Relaxed structures from a DFT study of an interstitial O2 molecule in amorphous In-Ga-Zn oxide (In:Ga:Zn = 5:1:6)

They can include metastable forms and reference structures, such as a clean host or a free molecule. Learned potentials proposed many of the starting structures, and made any amorphous part.

A periodic cell (Ga6In30O92Zn36, net moment 2 μB), relaxed in r2SCAN:
164
Lattice="12.7801 0 0 0 12.7801 0 0 0 12.7801" pbc="T T T"
Zn 1.85 6.045 0.109
Zn 11.797 1.457 0.234
Zn 8.162 6.995 0.194
O 2.138 10.31 0.173
Zn 9.783 3.973 0.33
O 12.1 9.923 0.308
O 7.301 12.758 0.472
O 5.534 9.608 0.599
O 4.19 12.742 0.65
O 4.734 5.203 0.789
In 11.674 6.282 0.757
Zn 4.367 8.107 0.814
O 3.712 4.555 0.89
O 10.798 12.643 0.97
In 8.888 1.029 1.207
O 0.373 2.332 1.232
O 5.598 2.633 1.151
Zn 6.925 4.029 1.355
In 5.707 11.601 1.366
O 8.599 3.02 1.733
O 0.796 5.57 1.676
O 7.99 7.904 1.837
In 8.626 9.835 1.781
O 10.891 4.602 1.975
Zn 2.446 10.105 2.154
O 1.271 8.569 2.274
O 11.196 7.534 2.366
In 12.107 9.394 2.382
Zn 1.171 1.23 2.714
Zn 12.69 4.018 2.679
O 4.382 7.649 2.697
Ga 5.059 1.99 2.756
O 10.287 10.386 2.834
O 4.187 10.637 2.753
O 6.711 5.216 2.859
O 7.064 10.716 2.861
O 3.186 1.574 3.044
O 1.817 11.9 3.016
Zn 10.728 12.294 3.066
O 5.678 0.287 3.172
Zn 7.858 6.704 3.247
O 9.041 0.482 3.272
In 9.448 3.925 3.415
In 1.558 6.704 3.381
In 5.616 9.193 3.371
O 12.365 0.309 3.623
O 3.02 5.234 3.55
In 4.983 5.915 3.768
In 3.733 12.368 3.857
Zn 7.359 12.415 3.934
O 0.849 2.873 3.963
Ga 11.075 6.712 3.992
O 5.054 3.139 4.175
O 9.396 5.924 4.214
O 12.501 5.582 4.282
O 12.393 10.162 4.328
In 2.886 3.341 4.362
O 6.676 7.638 4.501
Ga 0.674 11.663 4.492
O 8.01 3.05 4.644
O 10.847 3.016 4.756
Zn 12.454 1.645 5.11
Zn 10.573 9.841 5.074
O 1.866 7.621 5.236
In 9.301 1.597 5.326
O 11.177 7.967 5.313
O 5.152 9.794 5.35
O 8.686 10.214 5.344
O 1.92 10.412 5.589
In 6.41 3.707 5.741
Zn 3.345 9.005 5.707
O 7.623 0.175 5.843
O 5.041 5.298 5.758
Zn 0.46 8.962 5.784
O 10.405 12.606 5.814
O 3.921 12.515 5.901
In 7.206 8.917 6.027
In 12.083 4.494 6.073
Zn 8.85 6.1 6.073
O 0.523 12.675 6.069
O 2.983 2.662 6.252
Ga 8.907 11.684 6.375
Zn 5.136 11.19 6.839
O 12.43 2.564 6.906
O 7.57 5.022 6.972
O 1.16 4.837 7.064
O 10.541 5.556 7.097
O 3.845 7.682 7.128
O 8.712 7.793 7.089
O 11.337 10.044 7.114
Zn 11.772 11.949 7.129
In 4.308 1.399 7.186
In 2.128 11.795 7.195
Zn 5.364 6.274 7.257
In 1.992 6.697 7.318
O 9.152 2.217 7.431
In 10.916 7.814 7.433
O 6.037 2.553 7.535
O 0.362 8.059 7.621
O 6.388 9.813 7.689
In 1.603 2.84 7.778
O 3.585 10.466 8.031
In 7.482 1.003 8.072
O 5.627 12.701 8.139
O 2.522 0.807 8.232
Zn 11.038 2.018 8.155
O 8.647 11.804 8.172
In 8.978 4.255 8.307
Zn 4.837 8.822 8.386
O 11.424 0.243 8.755
Zn 7.832 7.544 8.835
O 5.948 6.981 8.876
Zn 12.556 9.597 8.883
O 0.876 11.239 8.915
O 3.475 3.062 9.135
Zn 7.377 10.681 9.076
O 10.575 3.366 9.545
O 2.675 6.376 9.49
O 10.967 8.343 9.548
Zn 5.54 3.065 9.624
O 12.449 5.809 9.616
O 8.796 5.996 9.66
Zn 9.871 12.315 9.655
Zn 0.252 0.135 9.843
O 0.689 2.23 9.752
O 7.608 3.499 9.885
In 2.715 10.219 9.926
Zn 4.919 12.427 9.946
O 8.04 9.075 9.996
O 8.432 0.8 10.067
Zn 2.704 1.488 10.1
Zn 3.033 4.554 10.222
Zn 0.99 7.044 10.266
O 4.504 9.047 10.342
In 12.474 3.928 10.483
In 10.666 6.377 10.495
O 1.11 9.028 10.508
In 4.503 6.944 10.632
O 6.391 11.326 10.634
O 3.132 12.126 10.607
Zn 9.175 2.484 10.678
O 5.046 4.815 10.654
O 5.529 1.408 10.77
In 7.11 5.307 10.872
O 10.701 11.124 10.914
In 9.797 9.253 11.152
Zn 7.124 0.233 11.379
O 1.59 4.496 11.594
In 6.508 9.396 11.555
O 6.497 7.211 11.748
O 0.212 12.738 11.909
O 2.753 1.692 12.034
O 11.221 4.844 11.98
O 10.03 7.395 12.243
O 0.357 7.296 12.301
O 10.053 2.096 12.38
O 3.308 7.159 12.382
Ga 0.877 9.077 12.391
Ga 11.592 11.58 12.445
Zn 4.725 1.639 12.535
In 2.369 12.378 12.543
O 8.413 9.943 12.55
Zn 1.587 2.983 12.735
O 8.048 5.006 12.742

A periodic cell (Ga6In30O92Zn36, net moment 2 μB), relaxed in HSE06:
164
Lattice="12.7801 0 0 0 12.7801 0 0 0 12.7801" pbc="T T T"
Zn 1.851 6.061 0.1
Zn 11.793 1.449 0.24
Zn 8.184 6.992 0.177
O 2.119 10.323 0.19
Zn 9.798 3.976 0.342
O 12.103 9.936 0.322
O 7.304 12.759 0.473
O 5.542 9.619 0.569
O 4.193 12.713 0.636
O 4.638 5.088 0.782
In 11.697 6.28 0.755
Zn 4.413 8.094 0.818
O 3.652 4.439 0.946
O 10.785 12.648 0.956
In 8.882 1.034 1.207
O 0.382 2.326 1.22
O 5.622 2.613 1.167
Zn 6.956 4.016 1.381
In 5.708 11.588 1.363
O 0.808 5.588 1.685
O 8.63 3.017 1.756
O 8.077 7.87 1.833
In 8.612 9.814 1.776
O 10.908 4.605 1.978
Zn 2.429 10.119 2.169
O 1.264 8.575 2.323
O 11.23 7.516 2.368
In 12.098 9.383 2.384
Zn 1.169 1.231 2.718
Zn 12.713 4.022 2.669
O 4.418 7.657 2.705
Ga 5.072 1.984 2.77
O 6.669 5.238 2.839
O 10.278 10.377 2.802
O 4.188 10.642 2.752
O 7.056 10.698 2.851
O 3.2 1.575 3.047
O 1.824 11.91 3.049
Zn 10.725 12.286 3.044
O 5.676 0.276 3.169
O 9.043 0.483 3.261
Zn 7.836 6.701 3.254
In 9.486 3.919 3.425
In 1.538 6.704 3.404
In 5.596 9.214 3.415
O 12.361 0.304 3.62
O 3.007 5.242 3.592
In 4.964 5.917 3.759
In 3.737 12.373 3.848
Zn 7.369 12.416 3.915
O 0.866 2.87 3.956
Ga 11.068 6.704 3.993
O 5.06 3.117 4.197
O 9.396 5.913 4.209
O 12.491 5.578 4.301
O 12.375 10.177 4.313
In 2.896 3.331 4.362
O 6.706 7.695 4.502
Ga 0.662 11.667 4.5
O 8.026 3.067 4.642
O 10.847 3.009 4.773
Zn 12.453 1.654 5.103
Zn 10.572 9.839 5.08
O 1.835 7.62 5.25
In 9.292 1.609 5.333
O 11.163 7.962 5.312
O 5.116 9.792 5.365
O 8.694 10.234 5.36
O 1.883 10.417 5.615
In 6.428 3.71 5.741
O 5.103 5.32 5.73
Zn 3.309 9.018 5.733
O 7.627 0.189 5.831
Zn 0.433 8.971 5.789
O 10.398 12.633 5.827
O 3.906 12.527 5.888
In 7.24 8.925 6.036
In 12.091 4.504 6.091
Zn 8.872 6.085 6.082
O 0.522 12.686 6.068
O 2.994 2.689 6.259
Ga 8.906 11.71 6.374
Zn 5.122 11.194 6.833
O 12.443 2.582 6.908
O 7.606 4.991 6.973
O 1.155 4.845 7.089
O 10.561 5.564 7.104
O 3.806 7.674 7.137
O 8.717 7.786 7.093
O 11.353 10.044 7.104
Zn 11.773 11.959 7.126
In 4.308 1.401 7.162
Zn 5.315 6.296 7.244
In 2.123 11.813 7.193
In 1.962 6.705 7.324
O 9.145 2.212 7.438
In 10.913 7.811 7.432
O 6.033 2.544 7.52
O 0.344 8.05 7.631
O 6.387 9.81 7.668
In 1.612 2.848 7.776
O 3.57 10.465 8.013
In 7.477 1.006 8.07
Zn 11.045 2.025 8.149
O 5.626 12.71 8.122
O 2.537 0.821 8.222
O 8.636 11.81 8.166
In 8.973 4.243 8.324
Zn 4.837 8.822 8.375
O 11.419 0.249 8.758
Zn 7.826 7.527 8.841
O 5.932 7 8.854
Zn 12.551 9.601 8.865
O 0.876 11.245 8.898
O 3.464 3.084 9.136
Zn 7.371 10.673 9.059
O 10.577 3.373 9.543
O 2.672 6.395 9.499
O 10.948 8.341 9.535
Zn 5.534 3.066 9.627
O 12.441 5.824 9.635
Zn 9.866 12.314 9.648
O 0.686 2.254 9.747
O 8.794 5.984 9.672
Zn 0.242 0.131 9.847
O 7.607 3.502 9.892
In 2.713 10.212 9.898
Zn 4.922 12.425 9.934
O 8.035 9.075 9.988
O 8.424 0.799 10.06
Zn 2.708 1.513 10.092
Zn 3.029 4.578 10.22
Zn 0.989 7.06 10.274
O 4.489 9.042 10.327
In 12.476 3.948 10.475
In 10.66 6.38 10.493
O 1.109 9.052 10.508
O 5.061 4.831 10.64
In 4.516 6.95 10.625
O 6.39 11.317 10.62
O 3.131 12.104 10.585
Zn 9.18 2.475 10.673
O 5.522 1.401 10.769
In 7.115 5.292 10.889
O 10.677 11.117 10.925
In 9.784 9.249 11.139
Zn 7.121 0.217 11.373
In 6.517 9.397 11.544
O 1.584 4.492 11.597
O 6.515 7.212 11.727
O 0.206 12.726 11.904
O 2.758 1.665 12.029
O 11.234 4.858 11.98
O 10.051 7.405 12.222
O 0.373 7.32 12.312
O 10.045 2.104 12.388
O 3.366 7.114 12.397
Ga 0.862 9.107 12.382
Ga 11.582 11.578 12.443
Zn 4.739 1.614 12.548
O 8.41 9.914 12.55
In 2.388 12.359 12.51
Zn 1.602 2.965 12.721
O 8.056 4.996 12.741

A periodic cell (Ga6In30O92Zn36, charge -1, net moment 1 μB), relaxed in r2SCAN:
164
Lattice="12.7801 0 0 0 12.7801 0 0 0 12.7801" pbc="T T T"
Zn 8.224 6.953 0.145
Zn 11.801 1.461 0.217
Zn 1.779 3.064 0.167
O 2.179 10.317 0.184
Zn 9.806 3.95 0.325
Zn 2.038 5.96 0.26
O 12.14 9.918 0.307
O 7.303 12.724 0.471
O 5.56 9.603 0.611
In 11.718 6.255 0.747
O 4.181 12.749 0.672
Zn 4.413 8.079 0.803
O 10.795 12.634 0.962
O 5.636 2.572 1.146
In 8.866 1.015 1.218
O 0.368 2.295 1.231
Zn 6.916 3.996 1.271
O 3.643 4.894 1.291
In 5.699 11.613 1.402
O 3.151 3.69 1.55
O 8.602 3.007 1.715
O 0.778 5.539 1.718
O 8.186 7.826 1.793
In 8.559 9.811 1.768
O 10.876 4.594 1.973
Zn 2.434 10.106 2.168
O 1.265 8.567 2.278
O 11.242 7.513 2.353
In 12.1 9.388 2.365
Zn 1.138 1.188 2.713
Zn 12.656 3.971 2.673
O 6.658 5.254 2.679
O 4.387 7.574 2.663
Ga 5.016 1.973 2.753
O 10.261 10.373 2.794
O 4.176 10.616 2.762
O 7.016 10.684 2.853
O 1.803 11.875 3.018
Zn 10.703 12.303 3.032
O 3.17 1.475 3.143
O 5.688 0.286 3.246
Zn 7.755 6.702 3.219
O 9.012 0.447 3.277
In 9.404 3.929 3.404
In 1.43 6.695 3.437
In 5.551 9.145 3.402
In 4.806 5.633 3.489
O 12.338 0.276 3.623
O 2.82 5.271 3.901
In 3.738 12.316 3.913
O 0.768 2.811 3.965
Ga 10.983 6.712 3.975
O 4.978 3.271 4.065
Zn 7.393 12.284 4.054
O 9.32 5.915 4.199
In 2.788 3.271 4.348
O 12.411 5.603 4.318
O 12.36 10.17 4.316
O 6.826 7.824 4.455
Ga 0.655 11.667 4.49
O 7.924 3.054 4.601
O 10.775 3.041 4.767
Zn 10.419 9.857 4.845
Zn 12.317 1.606 5.122
O 11.034 8.029 5.248
O 8.563 10.431 5.205
In 9.211 1.616 5.337
O 1.775 7.648 5.269
O 5.072 9.81 5.367
O 5.2 5.465 5.568
O 1.912 10.434 5.569
In 6.369 3.765 5.728
Zn 0.429 8.998 5.691
Zn 3.295 8.99 5.712
O 10.482 0.03 5.884
O 7.709 0.145 5.934
In 7.212 9.069 6.003
O 3.89 12.536 5.955
In 11.991 4.513 6.098
Zn 8.798 6.157 6.067
O 0.521 12.66 6.08
O 2.99 2.733 6.287
Ga 9.179 11.615 6.485
O 12.391 2.574 6.894
O 10.77 10.293 6.916
Zn 5.097 11.218 6.875
O 7.56 5.041 6.974
O 1.061 4.875 7.113
O 10.481 5.616 7.103
Zn 5.292 6.363 7.132
O 8.64 7.869 7.076
O 3.728 7.691 7.158
In 2.107 11.78 7.216
Zn 11.817 11.96 7.184
In 4.261 1.433 7.25
O 9.129 2.264 7.449
In 1.85 6.748 7.364
In 10.776 8.072 7.368
O 6.023 2.562 7.496
O 0.214 8.243 7.54
O 6.347 9.853 7.694
In 1.55 2.864 7.765
In 7.479 0.977 8.017
O 3.545 10.459 8.063
O 2.448 0.808 8.248
Zn 11.005 2.028 8.155
O 8.637 11.818 8.227
O 5.586 12.731 8.172
In 8.982 4.285 8.285
Zn 4.815 8.817 8.365
O 11.404 0.267 8.795
O 5.888 6.997 8.798
Zn 7.768 7.544 8.819
O 0.769 11.197 8.88
O 3.495 3.04 9.129
Zn 12.641 9.48 9.11
Zn 7.346 10.704 9.086
O 10.593 3.412 9.549
O 2.684 6.35 9.49
O 10.964 8.41 9.509
Zn 5.568 3.058 9.613
O 8.79 6.033 9.641
O 0.675 2.253 9.733
O 12.517 5.835 9.666
Zn 9.849 12.334 9.7
Zn 0.236 0.123 9.855
O 7.61 3.514 9.864
O 8.02 9.08 9.975
In 2.767 10.194 9.985
Zn 4.899 12.462 9.982
O 8.415 0.829 10.074
Zn 2.639 1.522 10.108
Zn 3.058 4.517 10.255
O 4.544 9.039 10.339
In 10.69 6.378 10.423
In 12.515 3.933 10.538
Zn 1.114 6.913 10.495
In 4.527 6.926 10.608
O 1.182 8.986 10.566
O 6.367 11.339 10.649
O 3.106 12.118 10.612
Zn 9.191 2.503 10.653
O 5.061 4.808 10.66
O 5.532 1.424 10.787
In 7.126 5.297 10.859
O 10.703 11.116 10.922
In 9.774 9.255 11.135
Zn 7.121 0.249 11.385
O 1.628 4.496 11.63
In 6.506 9.401 11.555
O 6.53 7.203 11.718
O 0.213 12.718 11.899
O 2.729 1.682 12.024
O 11.226 4.853 11.975
O 10.081 7.399 12.172
O 3.336 7.198 12.341
O 10.055 2.08 12.366
O 0.456 7.267 12.382
Ga 11.598 11.567 12.449
Zn 4.695 1.653 12.533
Ga 0.941 9.046 12.466
O 8.406 9.952 12.534
In 2.358 12.395 12.556
O 8.084 4.973 12.697

A periodic cell (Ga6In30O92Zn36, charge -1, net moment 1 μB), relaxed in HSE06:
164
Lattice="12.7801 0 0 0 12.7801 0 0 0 12.7801" pbc="T T T"
Zn 8.239 6.962 0.135
Zn 11.791 1.453 0.227
Zn 1.777 3.046 0.151
O 2.159 10.327 0.208
Zn 9.809 3.96 0.336
Zn 2.055 5.961 0.255
O 12.143 9.928 0.325
O 7.3 12.735 0.468
O 5.559 9.616 0.582
O 4.182 12.724 0.658
In 11.748 6.246 0.751
Zn 4.457 8.059 0.81
O 10.78 12.636 0.949
In 8.851 1.027 1.219
O 0.369 2.287 1.226
O 5.642 2.564 1.157
Zn 6.922 3.997 1.293
O 3.64 4.873 1.282
In 5.699 11.604 1.397
O 3.157 3.69 1.526
O 8.611 3.011 1.736
O 0.789 5.548 1.727
O 8.227 7.81 1.796
In 8.551 9.792 1.769
O 10.888 4.591 1.977
Zn 2.423 10.114 2.189
O 1.26 8.566 2.333
O 11.264 7.493 2.353
In 12.096 9.37 2.37
Zn 1.138 1.188 2.725
Zn 12.672 3.963 2.663
O 6.633 5.268 2.681
O 4.426 7.581 2.674
Ga 5.024 1.975 2.763
O 10.257 10.359 2.777
O 4.182 10.622 2.767
O 7.014 10.677 2.839
Zn 10.703 12.298 3.01
O 3.181 1.479 3.147
O 1.814 11.88 3.057
O 5.686 0.283 3.241
Zn 7.746 6.704 3.222
O 9.017 0.452 3.262
In 9.427 3.921 3.413
In 5.543 9.163 3.429
In 4.807 5.645 3.506
In 1.422 6.681 3.456
O 12.338 0.266 3.621
O 2.828 5.263 3.891
In 3.744 12.326 3.905
O 0.787 2.812 3.963
Ga 10.979 6.705 3.976
Zn 7.402 12.303 4.033
O 4.985 3.256 4.085
O 9.321 5.904 4.194
O 12.405 5.604 4.336
O 12.352 10.172 4.305
In 2.802 3.268 4.352
O 6.845 7.861 4.45
Ga 0.646 11.664 4.502
O 7.945 3.063 4.614
O 10.781 3.031 4.771
Zn 10.415 9.857 4.837
Zn 12.326 1.608 5.119
O 11.017 8.023 5.249
O 8.565 10.435 5.218
O 1.756 7.633 5.28
In 9.218 1.625 5.352
O 5.051 9.794 5.377
O 5.233 5.463 5.56
O 1.881 10.427 5.602
In 6.386 3.764 5.731
Zn 0.415 8.992 5.686
Zn 3.269 8.995 5.734
O 10.479 0.041 5.892
O 7.721 0.157 5.925
O 3.878 12.534 5.944
In 7.235 9.067 6.007
In 11.996 4.515 6.108
Zn 8.822 6.137 6.078
O 0.522 12.665 6.081
O 2.984 2.729 6.286
Ga 9.179 11.629 6.48
O 12.403 2.587 6.894
O 10.771 10.299 6.912
Zn 5.083 11.21 6.869
O 7.578 5.019 6.976
O 1.057 4.881 7.13
O 10.483 5.58 7.108
Zn 5.245 6.361 7.128
O 8.645 7.861 7.079
In 4.259 1.425 7.229
O 3.698 7.677 7.164
In 2.101 11.791 7.22
Zn 11.819 11.97 7.193
In 1.823 6.753 7.367
In 10.762 8.11 7.364
O 9.124 2.261 7.459
O 6.014 2.547 7.479
O 0.195 8.232 7.54
O 6.346 9.844 7.674
In 1.557 2.872 7.762
In 7.477 0.973 8.005
O 3.528 10.449 8.052
O 2.467 0.814 8.248
Zn 11.014 2.041 8.155
O 8.628 11.818 8.217
O 5.586 12.732 8.154
In 8.979 4.277 8.295
Zn 4.82 8.806 8.351
O 11.393 0.279 8.806
O 5.878 7.003 8.782
Zn 7.763 7.531 8.824
O 0.74 11.208 8.844
O 3.482 3.069 9.122
Zn 12.643 9.478 9.099
Zn 7.336 10.699 9.068
O 2.683 6.372 9.5
O 10.949 8.417 9.498
Zn 5.563 3.061 9.614
O 10.593 3.417 9.555
O 0.673 2.286 9.723
O 12.508 5.857 9.687
O 8.792 6.025 9.651
Zn 9.839 12.334 9.692
Zn 0.22 0.11 9.861
O 7.608 3.521 9.87
O 8.013 9.083 9.969
In 2.786 10.17 9.97
Zn 4.896 12.462 9.967
O 8.402 0.828 10.065
Zn 2.634 1.562 10.102
Zn 3.059 4.545 10.251
O 4.546 9.029 10.324
In 10.682 6.389 10.423
In 12.511 3.958 10.526
Zn 1.118 6.925 10.51
Zn 9.191 2.493 10.648
O 5.076 4.823 10.647
In 4.544 6.929 10.604
O 1.181 9.013 10.567
O 6.362 11.332 10.635
O 3.102 12.081 10.594
O 5.513 1.42 10.783
In 7.134 5.288 10.872
O 10.676 11.114 10.938
In 9.757 9.257 11.124
Zn 7.109 0.239 11.375
In 6.512 9.405 11.547
O 1.622 4.493 11.63
O 6.546 7.207 11.699
O 0.208 12.703 11.895
O 2.725 1.655 12.018
O 11.237 4.871 11.977
O 10.091 7.416 12.152
O 3.379 7.181 12.342
O 10.041 2.092 12.378
O 0.478 7.288 12.4
Zn 4.7 1.636 12.545
Ga 0.929 9.072 12.461
O 8.4 9.922 12.54
Ga 11.588 11.563 12.451
In 2.375 12.375 12.524
O 8.085 4.975 12.7

A periodic cell (Ga6In30O92Zn36, charge -2), relaxed in r2SCAN:
164
Lattice="12.7801 0 0 0 12.7801 0 0 0 12.7801" pbc="T T T"
Zn 8.25 6.945 0.126
Zn 11.812 1.467 0.21
O 2.187 10.316 0.188
Zn 1.937 3.071 0.33
Zn 9.823 3.949 0.326
O 12.144 9.927 0.319
Zn 2.242 5.846 0.433
O 7.325 12.695 0.443
O 5.561 9.627 0.585
O 4.176 12.769 0.655
In 11.776 6.246 0.759
Zn 4.421 8.096 0.777
O 10.792 12.64 0.961
O 5.713 2.503 1.096
In 8.857 1.018 1.205
O 0.376 2.285 1.226
Zn 6.911 3.984 1.253
O 3.744 4.877 1.408
In 5.694 11.638 1.395
O 8.621 3.008 1.701
O 3.157 3.562 1.793
O 0.794 5.528 1.76
O 8.182 7.811 1.773
In 8.533 9.8 1.773
O 10.883 4.597 1.978
Zn 2.431 10.088 2.177
O 1.256 8.564 2.322
O 11.24 7.51 2.351
In 12.095 9.386 2.377
O 4.418 7.59 2.631
Zn 1.109 1.176 2.718
Ga 4.9 2.015 2.662
Zn 12.655 3.948 2.651
O 6.679 5.217 2.678
O 4.178 10.616 2.749
O 10.248 10.368 2.783
O 7.009 10.718 2.847
O 1.781 11.828 3.026
Zn 10.689 12.298 3.024
O 5.647 0.324 3.208
O 3.108 1.417 3.163
Zn 7.721 6.688 3.203
O 9.007 0.458 3.268
In 4.737 5.569 3.336
In 9.395 3.936 3.397
In 5.552 9.155 3.404
In 1.415 6.687 3.48
O 12.324 0.264 3.631
In 3.729 12.306 3.903
O 0.723 2.808 3.974
O 4.947 3.263 4.035
Ga 10.964 6.719 3.974
Zn 7.351 12.36 4.025
O 2.811 5.346 4.101
O 9.305 5.917 4.196
In 2.748 3.304 4.259
O 12.39 5.621 4.339
O 12.333 10.174 4.332
O 6.927 7.925 4.403
Ga 0.645 11.66 4.505
O 7.922 3.046 4.586
O 10.762 3.052 4.776
Zn 10.397 9.86 4.844
Zn 12.308 1.599 5.136
O 8.562 10.449 5.214
In 9.214 1.631 5.344
O 1.735 7.673 5.303
O 11 8.034 5.252
O 5.326 5.568 5.436
O 5.045 9.78 5.373
O 1.89 10.436 5.594
In 6.355 3.798 5.663
Zn 0.397 9.013 5.714
Zn 3.266 8.974 5.705
O 10.483 0.043 5.891
O 7.701 0.166 5.921
O 3.884 12.513 5.946
In 7.222 9.084 6.014
In 11.983 4.511 6.095
Zn 8.788 6.16 6.062
O 0.511 12.662 6.092
O 2.96 2.722 6.221
Ga 9.171 11.638 6.479
O 12.391 2.575 6.899
O 10.761 10.297 6.929
Zn 5.082 11.21 6.87
O 7.571 5.018 6.961
Zn 5.277 6.387 7.05
O 1.038 4.883 7.13
O 10.48 5.622 7.109
O 8.629 7.865 7.086
In 4.254 1.442 7.182
O 3.706 7.681 7.161
In 2.1 11.782 7.232
Zn 11.812 11.956 7.203
In 1.826 6.75 7.393
In 10.76 8.081 7.374
O 9.14 2.263 7.459
O 6.002 2.586 7.458
O 0.193 8.243 7.555
In 1.565 2.883 7.744
O 6.337 9.867 7.691
In 7.468 1.001 8.009
O 3.541 10.456 8.077
O 5.581 12.749 8.143
O 2.474 0.817 8.237
Zn 11.024 2.044 8.18
O 8.626 11.836 8.219
In 8.994 4.288 8.278
Zn 4.812 8.807 8.352
O 5.878 6.996 8.743
O 11.392 0.272 8.808
Zn 7.757 7.529 8.829
O 0.749 11.199 8.878
O 3.461 3.077 9.105
Zn 12.653 9.461 9.13
Zn 7.343 10.717 9.077
O 2.695 6.339 9.508
O 10.966 8.396 9.514
Zn 5.556 3.072 9.557
O 10.612 3.433 9.563
O 8.806 6.031 9.643
O 0.67 2.243 9.723
O 12.572 5.821 9.721
Zn 9.834 12.335 9.704
O 7.618 3.504 9.841
Zn 0.228 0.121 9.862
Zn 4.881 12.474 9.945
O 8.021 9.09 9.957
In 2.783 10.177 10.005
O 8.407 0.836 10.072
Zn 2.63 1.547 10.094
Zn 3.062 4.505 10.31
O 4.56 9.025 10.334
In 10.72 6.354 10.42
Zn 9.205 2.504 10.642
In 12.568 3.918 10.597
O 5.083 4.794 10.627
Zn 1.184 6.859 10.614
In 4.549 6.909 10.588
O 1.192 8.982 10.578
O 6.35 11.349 10.63
O 3.101 12.108 10.606
O 5.515 1.437 10.743
In 7.143 5.274 10.856
O 10.691 11.112 10.925
In 9.775 9.239 11.129
Zn 7.095 0.264 11.37
In 6.514 9.407 11.541
O 1.674 4.468 11.708
O 6.553 7.198 11.679
O 0.209 12.708 11.898
O 2.722 1.687 12.006
O 11.252 4.846 11.995
O 10.097 7.388 12.157
O 3.359 7.168 12.33
O 10.066 2.077 12.352
O 0.487 7.276 12.428
Zn 4.682 1.68 12.496
Ga 0.94 9.05 12.475
O 8.41 9.93 12.531
Ga 11.587 11.565 12.453
In 2.354 12.402 12.548
O 8.101 4.965 12.686

A periodic cell (Ga6In30O92Zn36, charge -2), relaxed in HSE06:
164
Lattice="12.7801 0 0 0 12.7801 0 0 0 12.7801" pbc="T T T"
Zn 8.267 6.946 0.122
Zn 11.803 1.462 0.218
O 2.175 10.324 0.199
Zn 1.938 3.057 0.318
Zn 9.831 3.957 0.337
O 12.149 9.947 0.339
Zn 2.273 5.841 0.434
O 7.315 12.714 0.441
O 5.559 9.637 0.555
O 4.179 12.736 0.632
In 11.81 6.238 0.761
Zn 4.464 8.076 0.783
O 10.777 12.646 0.946
O 5.703 2.501 1.113
In 8.844 1.027 1.205
O 0.381 2.274 1.222
Zn 6.918 3.978 1.279
O 3.737 4.861 1.426
In 5.695 11.626 1.392
O 8.632 3.008 1.723
O 3.146 3.578 1.785
O 0.808 5.541 1.762
O 8.215 7.794 1.779
In 8.53 9.777 1.775
O 10.901 4.589 1.979
Zn 2.421 10.096 2.191
O 11.261 7.491 2.348
O 1.253 8.562 2.368
In 12.095 9.368 2.381
Zn 12.68 3.933 2.63
O 4.456 7.591 2.638
Zn 1.111 1.174 2.733
Ga 4.915 2.001 2.681
O 6.654 5.231 2.675
O 10.248 10.352 2.767
O 4.184 10.616 2.752
O 7.009 10.702 2.833
Zn 10.692 12.293 2.998
O 1.794 11.825 3.066
O 5.65 0.307 3.21
O 3.125 1.411 3.162
Zn 7.71 6.69 3.212
O 9.014 0.456 3.253
In 4.731 5.57 3.342
In 9.426 3.924 3.406
In 5.543 9.164 3.43
In 1.404 6.673 3.498
O 12.325 0.25 3.625
In 3.734 12.305 3.901
O 0.742 2.804 3.971
Ga 10.959 6.714 3.973
Zn 7.371 12.36 4.015
O 4.954 3.244 4.05
O 2.81 5.335 4.09
O 9.308 5.904 4.187
In 2.762 3.295 4.257
O 12.329 10.173 4.322
O 12.385 5.627 4.356
O 6.94 7.955 4.406
Ga 0.638 11.658 4.521
O 7.947 3.054 4.597
O 10.772 3.041 4.782
Zn 10.396 9.864 4.834
Zn 12.321 1.589 5.143
O 8.567 10.468 5.226
O 1.72 7.659 5.311
O 10.976 8.03 5.251
In 9.225 1.638 5.361
O 5.338 5.549 5.427
O 5.021 9.767 5.381
O 1.863 10.429 5.635
In 6.373 3.793 5.66
Zn 0.388 9.01 5.711
Zn 3.24 8.975 5.721
O 10.497 0.068 5.927
O 7.723 0.18 5.917
O 3.871 12.502 5.94
In 7.253 9.09 6.015
In 11.989 4.514 6.102
Zn 8.812 6.144 6.07
O 0.523 12.677 6.085
O 2.954 2.71 6.215
Ga 9.197 11.65 6.487
O 12.405 2.595 6.903
O 10.754 10.309 6.921
Zn 5.058 11.194 6.872
O 7.579 5.007 6.957
Zn 5.245 6.369 7.039
O 1.038 4.892 7.143
O 10.479 5.586 7.109
O 8.635 7.862 7.088
In 4.251 1.43 7.159
O 3.685 7.66 7.16
In 2.091 11.788 7.249
Zn 11.845 11.959 7.258
O 5.991 2.569 7.441
In 1.805 6.756 7.391
In 10.746 8.126 7.37
O 9.122 2.272 7.466
O 0.175 8.232 7.553
In 1.575 2.895 7.736
O 6.332 9.851 7.669
In 7.464 0.993 7.99
O 3.511 10.437 8.098
O 5.58 12.744 8.126
O 2.498 0.821 8.245
Zn 11.019 2.071 8.168
O 8.611 11.832 8.214
In 8.985 4.289 8.283
Zn 4.82 8.779 8.328
O 5.873 6.989 8.725
O 11.349 0.317 8.838
Zn 7.752 7.52 8.832
O 0.614 11.255 8.766
O 3.442 3.115 9.092
Zn 12.663 9.47 9.109
Zn 7.319 10.714 9.062
O 2.698 6.372 9.52
O 10.956 8.406 9.501
Zn 5.553 3.075 9.552
O 10.606 3.45 9.567
O 8.808 6.027 9.65
O 0.669 2.277 9.716
O 12.565 5.845 9.739
Zn 9.811 12.339 9.706
O 7.614 3.515 9.842
Zn 0.19 0.138 9.866
Zn 4.868 12.481 9.929
O 8.015 9.096 9.951
In 2.866 10.121 10.048
O 8.38 0.841 10.063
Zn 2.622 1.599 10.089
Zn 3.06 4.538 10.301
O 4.605 8.996 10.324
In 10.714 6.368 10.417
Zn 9.207 2.495 10.63
In 12.562 3.945 10.582
O 5.098 4.801 10.623
Zn 1.188 6.871 10.629
In 4.577 6.897 10.589
O 1.198 9.038 10.569
O 6.333 11.341 10.62
O 3.086 12.062 10.586
O 5.488 1.436 10.737
In 7.156 5.264 10.87
O 10.66 11.112 10.942
In 9.761 9.242 11.115
Zn 7.075 0.254 11.36
In 6.533 9.408 11.54
O 1.672 4.469 11.707
O 6.574 7.194 11.665
O 0.202 12.697 11.891
O 2.718 1.662 12.001
O 11.265 4.867 11.997
O 10.1 7.406 12.133
O 3.396 7.159 12.325
O 10.054 2.09 12.361
O 0.494 7.311 12.43
Zn 4.686 1.66 12.509
Ga 0.923 9.084 12.463
O 8.41 9.908 12.539
Ga 11.575 11.566 12.452
In 2.366 12.386 12.514
O 8.104 4.96 12.69
